Relaxed structures from a DFT study of cyclo[CH2CH2CH2CH2CH2CH2] adsorbed on W(110)

They can include metastable forms and reference structures, such as a clean host or a free molecule. Learned potentials proposed many of the starting structures, and made any amorphous part.

A slab (C6H12W64), relaxed in rev-vdW-DF2 with the first 32 atoms held:
82
Lattice="10.9878 0 0 -3.6626 10.3594 0 0 0 25" pbc="T T F"
W 0 0 6
W 2.747 0 6
W 5.494 0 6
W 8.241 0 6
W -0.916 2.59 6
W 1.831 2.59 6
W 4.578 2.59 6
W 7.325 2.59 6
W -1.831 5.18 6
W 0.916 5.18 6
W 3.663 5.18 6
W 6.41 5.18 6
W -2.747 7.769 6
W 0 7.769 6
W 2.747 7.769 6
W 5.494 7.769 6
W 0.916 1.295 8.243
W 3.663 1.295 8.243
W 6.41 1.295 8.243
W 9.156 1.295 8.243
W 0 3.885 8.243
W 2.747 3.885 8.243
W 5.494 3.885 8.243
W 8.241 3.885 8.243
W -0.916 6.475 8.243
W 1.831 6.475 8.243
W 4.578 6.475 8.243
W 7.325 6.475 8.243
W -1.831 9.064 8.243
W 0.916 9.064 8.243
W 3.663 9.064 8.243
W 6.41 9.064 8.243
W 0.001 0 10.487
W 2.746 0 10.486
W 5.494 0 10.489
W 8.24 0 10.49
W 1.831 2.59 10.489
W 4.579 2.589 10.486
W 7.325 2.59 10.489
W 10.072 2.588 10.492
W -1.832 5.179 10.491
W 0.915 5.18 10.493
W 3.662 5.179 10.489
W 6.409 5.18 10.486
W -2.745 7.768 10.488
W 0 7.77 10.491
W 2.748 7.771 10.492
W 5.494 7.769 10.487
W 6.419 9.058 12.643
W 0.922 1.295 12.654
W 3.655 1.293 12.652
W 6.4 1.302 12.66
W 9.163 1.293 12.665
W 0.003 3.888 12.661
W 2.748 3.884 12.659
W 5.493 3.893 12.652
W 8.242 3.895 12.651
W -0.916 6.475 12.663
W 1.829 6.471 12.661
W 4.58 6.468 12.654
W 7.326 6.475 12.661
W -1.832 9.063 12.661
W 0.906 9.06 12.651
W 3.667 9.059 12.665
H 8.955 1.105 14.958
H 6.355 1.331 15.006
H 3.764 9.312 14.952
H 5.971 9.36 16.03
C 8.929 1.054 16.084
C 6.418 1.282 16.129
C 3.801 9.348 16.077
H 7.836 2.926 16.171
H 1.673 9.761 16.159
H 9.889 1.482 16.409
H 3.713 8.298 16.398
H 5.565 1.887 16.476
C 5.148 9.943 16.48
C 7.748 1.896 16.557
C 2.614 10.182 16.551
H 5.264 9.857 17.576
H 7.774 1.967 17.661
H 2.552 10.129 17.654

A slab (C6H12W64), relaxed in rev-vdW-DF2 with the first 32 atoms held:
82
Lattice="10.9878 0 0 -3.6626 10.3594 0 0 0 25" pbc="T T F"
W 0 0 6
W 2.747 0 6
W 5.494 0 6
W 8.241 0 6
W -0.916 2.59 6
W 1.831 2.59 6
W 4.578 2.59 6
W 7.325 2.59 6
W -1.831 5.18 6
W 0.916 5.18 6
W 3.663 5.18 6
W 6.41 5.18 6
W -2.747 7.769 6
W 0 7.769 6
W 2.747 7.769 6
W 5.494 7.769 6
W 0.916 1.295 8.243
W 3.663 1.295 8.243
W 6.41 1.295 8.243
W 9.156 1.295 8.243
W 0 3.885 8.243
W 2.747 3.885 8.243
W 5.494 3.885 8.243
W 8.241 3.885 8.243
W -0.916 6.475 8.243
W 1.831 6.475 8.243
W 4.578 6.475 8.243
W 7.325 6.475 8.243
W -1.831 9.064 8.243
W 0.916 9.064 8.243
W 3.663 9.064 8.243
W 6.41 9.064 8.243
W 0 0 10.486
W 2.747 0 10.489
W 5.495 0.002 10.492
W 8.241 0 10.489
W -0.916 2.59 10.489
W 1.832 2.59 10.486
W 4.578 2.59 10.487
W 7.326 2.589 10.49
W 0.915 5.179 10.491
W 3.661 5.181 10.487
W 6.41 5.181 10.486
W 9.155 5.179 10.491
W -2.746 7.77 10.489
W 0 7.769 10.493
W 2.748 7.77 10.491
W 5.494 7.769 10.486
W 5.484 3.892 12.643
W 0.923 1.297 12.653
W 3.656 1.295 12.654
W 6.404 1.297 12.665
W 9.167 1.288 12.659
W 0.01 3.89 12.651
W 2.747 3.886 12.661
W 8.237 3.89 12.665
W -0.913 6.479 12.661
W 1.832 6.475 12.663
W 4.578 6.475 12.66
W 7.323 6.482 12.654
W -1.832 9.066 12.659
W 0.913 9.061 12.661
W 3.662 9.055 12.651
W 6.41 9.057 12.653
H 8.141 3.646 14.932
H 9.217 1.273 15.023
H 6.618 1.488 14.953
H 5.924 3.606 15.988
C 9.145 1.335 16.144
C 6.634 1.556 16.078
C 8.094 3.625 16.058
H -0.766 3.22 16.161
H 4.069 10.048 16.199
H 5.672 1.129 16.401
H 8.176 4.679 16.364
H 9.997 0.738 16.507
C 6.744 3.031 16.454
C 7.814 0.723 16.572
C 9.279 2.8 16.55
H 6.616 3.133 17.548
H 7.779 0.668 17.676
H 9.332 2.866 17.653

A slab (C6H12W64), relaxed in rev-vdW-DF2 with the first 32 atoms held:
82
Lattice="10.9878 0 0 -3.6626 10.3594 0 0 0 25" pbc="T T F"
W 0 0 6
W 2.747 0 6
W 5.494 0 6
W 8.241 0 6
W -0.916 2.59 6
W 1.831 2.59 6
W 4.578 2.59 6
W 7.325 2.59 6
W -1.831 5.18 6
W 0.916 5.18 6
W 3.663 5.18 6
W 6.41 5.18 6
W -2.747 7.769 6
W 0 7.769 6
W 2.747 7.769 6
W 5.494 7.769 6
W 0.916 1.295 8.243
W 3.663 1.295 8.243
W 6.41 1.295 8.243
W 9.156 1.295 8.243
W 0 3.885 8.243
W 2.747 3.885 8.243
W 5.494 3.885 8.243
W 8.241 3.885 8.243
W -0.916 6.475 8.243
W 1.831 6.475 8.243
W 4.578 6.475 8.243
W 7.325 6.475 8.243
W -1.831 9.064 8.243
W 0.916 9.064 8.243
W 3.663 9.064 8.243
W 6.41 9.064 8.243
W 0 -0.001 10.486
W 2.748 0 10.489
W 5.494 0 10.493
W 8.242 0 10.491
W -0.916 2.59 10.488
W 1.831 2.59 10.486
W 4.578 2.589 10.489
W 7.326 2.591 10.492
W -1.831 5.179 10.49
W 0.916 5.18 10.488
W 3.663 5.18 10.486
W 6.409 5.179 10.487
W -2.747 7.77 10.486
W -0.001 7.769 10.492
W 2.747 7.769 10.492
W 5.492 7.771 10.488
W 7.316 6.48 12.644
W 0.917 1.287 12.652
W 3.662 1.296 12.659
W 6.407 1.291 12.661
W 9.155 1.284 12.651
W 0.011 3.879 12.659
W 2.756 3.887 12.652
W 5.488 3.884 12.655
W 8.235 3.886 12.665
W -0.92 6.48 12.665
W 1.841 6.48 12.651
W 4.578 6.475 12.661
W -1.833 9.071 12.654
W 0.918 9.068 12.661
W 3.663 9.064 12.663
W 6.409 9.063 12.661
H 0.091 3.883 14.991
H 8.473 4.027 14.957
H -1.058 6.229 14.958
H 7.733 6.102 16.049
C 0.031 3.921 16.115
C 8.502 4.073 16.082
C -1.085 6.182 16.084
H 9.653 2.234 16.15
H 1.055 5.834 16.15
H 7.557 3.612 16.409
H -1.028 7.231 16.412
H 0.904 3.341 16.453
C 9.71 3.263 16.544
C 0.129 5.382 16.544
C 8.577 5.542 16.489
H 9.692 3.183 17.647
H 0.197 5.429 17.648
H 8.464 5.616 17.587

A slab (C6H12W64), relaxed in rev-vdW-DF2 with the first 32 atoms held:
82
Lattice="10.9878 0 0 -3.6626 10.3594 0 0 0 25" pbc="T T F"
W 0 0 6
W 2.747 0 6
W 5.494 0 6
W 8.241 0 6
W -0.916 2.59 6
W 1.831 2.59 6
W 4.578 2.59 6
W 7.325 2.59 6
W -1.831 5.18 6
W 0.916 5.18 6
W 3.663 5.18 6
W 6.41 5.18 6
W -2.747 7.769 6
W 0 7.769 6
W 2.747 7.769 6
W 5.494 7.769 6
W 0.916 1.295 8.243
W 3.663 1.295 8.243
W 6.41 1.295 8.243
W 9.156 1.295 8.243
W 0 3.885 8.243
W 2.747 3.885 8.243
W 5.494 3.885 8.243
W 8.241 3.885 8.243
W -0.916 6.475 8.243
W 1.831 6.475 8.243
W 4.578 6.475 8.243
W 7.325 6.475 8.243
W -1.831 9.064 8.243
W 0.916 9.064 8.243
W 3.663 9.064 8.243
W 6.41 9.064 8.243
W 2.747 0.001 10.491
W 5.495 0.001 10.492
W 8.241 -0.001 10.487
W -0.915 2.59 10.487
W 1.831 2.59 10.486
W 4.578 2.59 10.489
W 7.324 2.59 10.49
W -1.832 5.178 10.492
W 0.916 5.18 10.489
W 3.663 5.179 10.486
W 6.41 5.18 10.489
W -2.748 7.769 10.491
W 0 7.77 10.493
W 2.747 7.769 10.489
W 5.494 7.77 10.486
W -3.661 10.358 10.488
W 9.166 1.288 12.643
W 0.915 1.294 12.661
W 3.653 1.29 12.651
W 6.413 1.29 12.665
W 0.007 3.885 12.654
W 2.739 3.883 12.652
W 5.484 3.892 12.659
W 8.247 3.883 12.665
W -0.913 6.478 12.661
W 1.832 6.474 12.659
W 4.578 6.483 12.652
W 7.327 6.485 12.651
W -1.832 9.065 12.663
W 0.913 9.06 12.661
W 3.665 9.058 12.654
W 6.41 9.065 12.661
H 8.045 3.699 14.95
H 6.519 1.542 14.955
H 5.447 3.92 15.005
H 8.731 1.599 16.023
C 6.561 1.583 16.08
C 8.024 3.65 16.075
C 5.513 3.876 16.128
H 4.433 1.993 16.168
H 6.928 5.521 16.16
H 6.476 0.534 16.405
H 8.985 4.081 16.396
C 7.909 2.181 16.475
H 4.66 4.48 16.475
C 6.843 4.493 16.55
C 5.375 2.417 16.555
H 8.031 2.098 17.572
H 5.316 2.368 17.659
H 6.872 4.567 17.653
